Relaxed structures from a DFT study of a Ge dangling bond (backed by three Ge) near the interface of GeO2 on Ge(001)

They can include metastable forms and reference structures, such as a clean host or a free molecule. Learned potentials proposed many of the starting structures, and made any amorphous part.

A reaction's end (Ge124H7O63, net moment 1 μB), relaxed in HSE06:
194
Lattice="11.3532 0 0 0 11.3532 0 0.4811 -0.3806 28.5721" pbc="T T T"
O 5.004 4.849 0.146
H 4.335 9.297 0.077
O 5.804 0.541 0.588
O 8.58 8.24 0.82
O 3.159 2.83 0.859
H 11.161 5.424 1.031
Ge 7.204 1.354 1.328
Ge 2.026 7.43 1.292
Ge 9.765 9.479 1.331
Ge 1.968 1.653 1.461
Ge 4.277 4.031 1.533
Ge 10.188 4.361 1.541
Ge 3.856 9.168 1.506
Ge 7.454 7.116 1.666
Ge 0.194 8.393 2.667
Ge 3.047 11.178 2.723
Ge 8.603 11.189 2.668
Ge 0.178 2.749 2.771
Ge 5.912 2.781 2.839
Ge 2.939 5.637 2.761
Ge 5.734 8.353 2.869
Ge 8.742 5.595 3.033
Ge 10.07 1.261 4.101
Ge 4.487 1.254 4.17
Ge 1.55 4.197 4.205
Ge 1.52 9.874 4.16
Ge 7.186 9.857 4.183
Ge 7.26 4.164 4.321
Ge 4.394 6.907 4.287
Ge 10.217 7.044 4.275
Ge 3.022 2.725 5.54
Ge 8.709 2.688 5.608
Ge 2.961 8.422 5.587
Ge 8.678 8.456 5.575
Ge 0.111 11.252 5.599
Ge 5.814 5.541 5.716
Ge 0.201 5.583 5.694
Ge 5.853 11.254 5.668
Ge 1.571 1.332 6.971
Ge 10.103 4.136 7.037
Ge 7.274 7.024 7.013
Ge 4.402 9.82 7.023
Ge 7.287 1.309 7.065
Ge 4.397 4.1 7.072
Ge 1.609 7.004 7.08
Ge 10.067 9.843 7.052
Ge 2.98 -0.091 8.399
Ge 0.184 2.73 8.441
Ge 8.672 5.582 8.413
Ge 5.845 8.417 8.442
Ge 8.678 -0.102 8.498
Ge 5.848 2.711 8.468
Ge 3.012 5.564 8.486
Ge 0.147 8.409 8.453
Ge 7.265 4.178 9.84
Ge 1.593 9.835 9.832
Ge 4.393 1.299 9.851
Ge 10.129 1.319 9.88
Ge 1.579 4.14 9.893
Ge 4.454 6.99 9.879
Ge 10.076 6.978 9.864
Ge 7.241 9.829 9.898
Ge 8.708 2.79 11.239
Ge 0.199 -0.128 11.271
Ge 5.777 -0.116 11.283
Ge 3.016 2.72 11.303
Ge 5.85 5.554 11.292
Ge 11.497 5.566 11.281
Ge 3.026 8.441 11.257
Ge 8.667 8.394 11.298
Ge 7.209 1.395 12.564
Ge 1.596 7.01 12.63
Ge 1.622 1.256 12.713
Ge 4.422 4.16 12.73
Ge 10.105 4.157 12.738
Ge 7.24 6.974 12.722
Ge 10.138 9.808 12.68
Ge 4.385 9.84 12.771
Ge 8.637 -0.032 13.876
Ge 5.858 2.729 14.122
Ge 11.567 2.682 14.08
Ge 2.967 5.61 14.084
Ge 8.683 5.601 14.145
Ge 0.245 8.386 14.12
Ge 5.782 8.373 14.148
Ge 2.992 -0.117 14.272
Ge 7.329 9.874 15.309
Ge 10.062 1.244 15.373
Ge 1.625 4.116 15.482
Ge 7.261 4.166 15.545
Ge 10.191 6.954 15.541
Ge 4.537 1.282 15.634
Ge 4.281 7.031 15.614
Ge 1.569 9.774 15.728
Ge 9.188 8.934 16.546
Ge 10.896 10.76 16.718
Ge 8.923 2.869 16.78
Ge 6.079 -0.16 16.899
Ge 3.343 3.041 16.896
Ge 11.34 5.245 16.88
Ge 5.646 5.458 16.861
O 10.088 4.073 17.295
Ge 2.978 8.41 17.282
O 4.491 4.263 17.491
H 0.586 5.618 18.215
O 6.413 6.413 18.15
O 8.462 8.785 18.163
O 8.392 2.147 18.313
O 10.798 0.11 18.358
O 2.555 2.453 18.366
Ge 4.751 9.759 18.384
O 2.131 7.414 18.561
O 10.715 7.448 19.32
H 7.591 11.011 19.305
O 3.99 11.075 19.284
O 6.724 3.903 19.569
O 5.533 8.722 19.593
O 1.133 9.694 19.642
Ge 6.38 7.205 19.707
Ge 9.236 8.346 19.656
Ge 8.218 3.007 19.816
Ge 0.989 7.963 19.779
Ge 11.11 10.74 19.904
Ge 2.61 2.957 20.031
H 7.231 11.01 19.956
O 9.625 3.967 20.157
O 3.837 4.164 20.276
O 1.104 3.732 20.399
O 7.978 7.431 20.416
O 9.782 9.767 20.521
Ge 5.489 4.423 20.707
Ge 3.974 0.239 20.933
O 5.627 6.148 20.89
O 11.553 0.654 20.973
O 2.873 1.574 21.051
O 8.009 1.951 21.186
Ge 10.96 3.869 21.27
O 5.578 0.735 21.401
O 1.247 7.56 21.457
O 3.512 10.247 21.925
Ge 6.551 1.965 22.146
O 10.919 5.389 22.075
O 5.859 3.568 22.184
O 10.72 2.708 22.537
Ge 11.279 1.067 22.642
O 5.677 8.416 22.594
Ge 0.43 6.71 22.76
Ge 4.43 9.508 23.203
O 10.108 -0.032 23.258
O 3.407 2.873 23.646
O 10.446 7.523 23.593
O 1.318 0.994 23.688
O 7.698 6.421 23.697
O 6.952 1.579 23.779
Ge 6.112 7.175 23.771
O 1.713 6.265 23.86
H 3.912 3.59 24.038
O 4.668 6.15 23.963
O 3.24 8.629 24.126
O 5.049 10.822 24.169
Ge 3.183 6.94 24.546
Ge 2.105 2.249 24.61
Ge 9.233 6.713 24.59
O 7.932 10.409 24.611
Ge 6.565 0.135 24.665
Ge 9.541 -0.267 24.896
O 0.972 3.535 24.904
O 10.03 5.244 25.11
O 6.037 8.22 25.179
O 10.449 9.791 25.609
H 9.538 1.002 25.722
O 2.797 1.536 26.042
Ge 11.222 4.311 25.988
O 8.727 7.621 26.008
O 6.419 0.676 26.317
O 3.066 6.692 26.273
Ge 7.096 8.006 26.529
O 1.679 10.234 26.477
O 10.367 3.018 26.808
O 0.481 7.76 26.94
Ge 11.529 9.468 26.909
Ge 2.657 0.168 27.093
O 0.83 5.126 27.207
O 6.41 6.604 27.292
Ge 1.733 6.628 27.429
O 6.894 9.448 27.49
O 4.194 10.78 27.472
Ge 5.932 10.928 27.565
O 8.107 4.335 27.694
Ge 9.354 3.219 28.231
O 10.833 9.921 28.45
O 1.792 0.658 28.526
Ge 6.948 5.413 28.453
O 8.618 1.651 28.558

A reaction's end (Ge124H7O63, net moment 1 μB), relaxed in HSE06:
194
Lattice="11.3532 0 0 0 11.3532 0 0.4811 -0.3806 28.5721" pbc="T T T"
O 5.001 4.85 0.144
H 4.328 9.3 0.075
O 5.801 0.548 0.582
O 8.577 8.239 0.819
O 3.156 2.83 0.857
H 11.157 5.428 1.032
Ge 7.203 1.355 1.326
Ge 2.025 7.43 1.294
Ge 9.762 9.477 1.331
Ge 1.965 1.652 1.457
Ge 4.274 4.031 1.531
Ge 10.185 4.363 1.54
Ge 3.853 9.169 1.505
Ge 7.45 7.115 1.665
Ge 0.19 8.392 2.667
Ge 3.042 11.178 2.722
Ge 8.599 11.188 2.666
Ge 0.174 2.748 2.767
Ge 5.908 2.78 2.838
Ge 2.936 5.636 2.76
Ge 5.73 8.352 2.868
Ge 8.737 5.594 3.032
Ge 10.066 1.261 4.098
Ge 4.483 1.252 4.168
Ge 1.546 4.196 4.203
Ge 1.516 9.873 4.158
Ge 7.181 9.856 4.181
Ge 7.256 4.162 4.32
Ge 4.391 6.906 4.286
Ge 10.213 7.043 4.275
Ge 3.017 2.723 5.538
Ge 8.705 2.686 5.607
Ge 2.956 8.42 5.586
Ge 8.673 8.455 5.574
Ge 0.106 11.251 5.597
Ge 5.809 5.54 5.715
Ge 0.196 5.581 5.692
Ge 5.848 11.252 5.667
Ge 1.566 1.33 6.969
Ge 10.098 4.134 7.036
Ge 7.268 7.022 7.011
Ge 4.396 9.818 7.022
Ge 10.061 9.842 7.05
Ge 7.282 1.307 7.063
Ge 4.391 4.097 7.07
Ge 1.603 7.002 7.079
Ge 2.972 -0.094 8.397
Ge 0.178 2.728 8.44
Ge 8.666 5.58 8.412
Ge 5.838 8.414 8.44
Ge 8.673 -0.104 8.497
Ge 5.843 2.708 8.466
Ge 3.006 5.56 8.484
Ge 11.493 8.407 8.45
Ge 4.388 1.295 9.848
Ge 7.259 4.175 9.838
Ge 1.584 9.832 9.829
Ge 10.123 1.317 9.88
Ge 1.574 4.136 9.893
Ge 4.447 6.985 9.876
Ge 10.069 6.977 9.862
Ge 7.234 9.826 9.895
Ge 8.7 2.786 11.239
Ge 0.191 -0.129 11.27
Ge 5.769 -0.12 11.28
Ge 3.012 2.716 11.303
Ge 5.844 5.548 11.29
Ge 11.489 5.563 11.277
Ge 3.017 8.435 11.25
Ge 8.659 8.392 11.297
Ge 7.198 1.392 12.564
Ge 1.587 7.006 12.626
Ge 1.617 1.251 12.711
Ge 4.419 4.154 12.731
Ge 10.098 4.155 12.736
Ge 7.23 6.968 12.719
Ge 10.127 9.81 12.679
Ge 4.376 9.83 12.763
Ge 8.622 -0.033 13.88
Ge 5.848 2.719 14.13
Ge 11.562 2.68 14.075
Ge 2.961 5.606 14.077
Ge 8.673 5.597 14.146
Ge 5.777 8.365 14.138
Ge 11.586 8.385 14.111
Ge 2.98 -0.123 14.261
Ge 7.311 9.858 15.3
Ge 10.055 1.249 15.37
Ge 1.622 4.114 15.477
Ge 10.181 6.96 15.536
Ge 4.51 1.262 15.626
Ge 7.256 4.161 15.55
Ge 4.27 7.023 15.611
Ge 1.553 9.768 15.718
Ge 9.172 8.939 16.544
Ge 10.886 10.762 16.712
Ge 8.941 2.886 16.783
Ge 6.022 -0.217 16.877
Ge 3.332 3.03 16.895
Ge 11.348 5.263 16.869
Ge 5.637 5.451 16.862
O 10.092 4.101 17.297
Ge 2.958 8.404 17.275
O 4.492 4.243 17.486
H 6.915 0.66 17.753
H 0.597 5.642 18.201
O 6.396 6.408 18.154
O 8.441 8.791 18.159
O 10.805 0.121 18.347
O 8.453 2.17 18.331
O 2.54 2.455 18.367
Ge 4.712 9.732 18.383
O 2.111 7.42 18.561
O 10.699 7.463 19.328
O 3.989 11.078 19.269
O 6.736 3.902 19.567
O 5.513 8.712 19.594
Ge 6.368 7.201 19.711
Ge 9.218 8.361 19.653
O 1.119 9.704 19.654
Ge 8.24 3.025 19.827
Ge 0.976 7.972 19.784
H 7.361 10.877 19.764
Ge 11.097 10.755 19.898
Ge 2.611 2.952 20.034
O 9.629 4 20.186
O 3.847 4.151 20.272
O 1.111 3.734 20.416
O 7.966 7.439 20.416
O 9.752 9.796 20.505
Ge 5.498 4.413 20.707
Ge 3.98 0.233 20.922
O 5.628 6.137 20.896
O 11.539 0.668 20.968
O 2.874 1.564 21.048
O 8.023 1.932 21.166
Ge 10.97 3.877 21.29
O 5.585 0.733 21.376
O 1.245 7.564 21.458
O 3.523 10.237 21.91
Ge 6.567 1.947 22.131
O 10.933 5.391 22.103
O 5.877 3.553 22.179
O 10.716 2.709 22.547
Ge 11.277 1.068 22.641
O 5.686 8.409 22.59
Ge 0.437 6.722 22.771
Ge 4.439 9.504 23.192
O 10.113 -0.038 23.257
O 3.406 2.875 23.639
O 10.451 7.533 23.601
O 1.32 0.994 23.682
O 7.707 6.422 23.702
O 6.971 1.563 23.763
Ge 6.12 7.174 23.775
O 1.721 6.276 23.869
H 3.919 3.583 24.038
O 4.676 6.151 23.971
O 3.251 8.633 24.123
O 5.057 10.824 24.151
Ge 2.107 2.248 24.605
Ge 9.24 6.717 24.597
Ge 3.193 6.946 24.553
O 7.94 10.399 24.616
Ge 6.574 0.128 24.657
Ge 9.547 -0.272 24.896
O 0.974 3.532 24.904
O 10.038 5.249 25.117
O 6.044 8.225 25.178
O 10.456 9.789 25.61
H 9.542 0.999 25.72
O 2.801 1.532 26.035
Ge 11.228 4.311 25.989
O 8.731 7.623 26.016
O 6.421 0.673 26.308
O 3.074 6.703 26.28
Ge 7.099 8.008 26.532
O 1.683 10.228 26.479
O 10.37 3.02 26.809
O 0.481 7.756 26.945
Ge 11.532 9.464 26.912
Ge 2.659 0.166 27.089
O 0.843 5.122 27.206
O 6.409 6.605 27.29
Ge 1.738 6.628 27.432
O 6.896 9.449 27.494
O 4.197 10.779 27.466
Ge 5.934 10.93 27.56
O 8.103 4.334 27.691
Ge 9.353 3.222 28.229
O 1.793 0.659 28.52
Ge 6.945 5.413 28.451
O 10.834 9.919 28.45
O 8.619 1.652 28.557
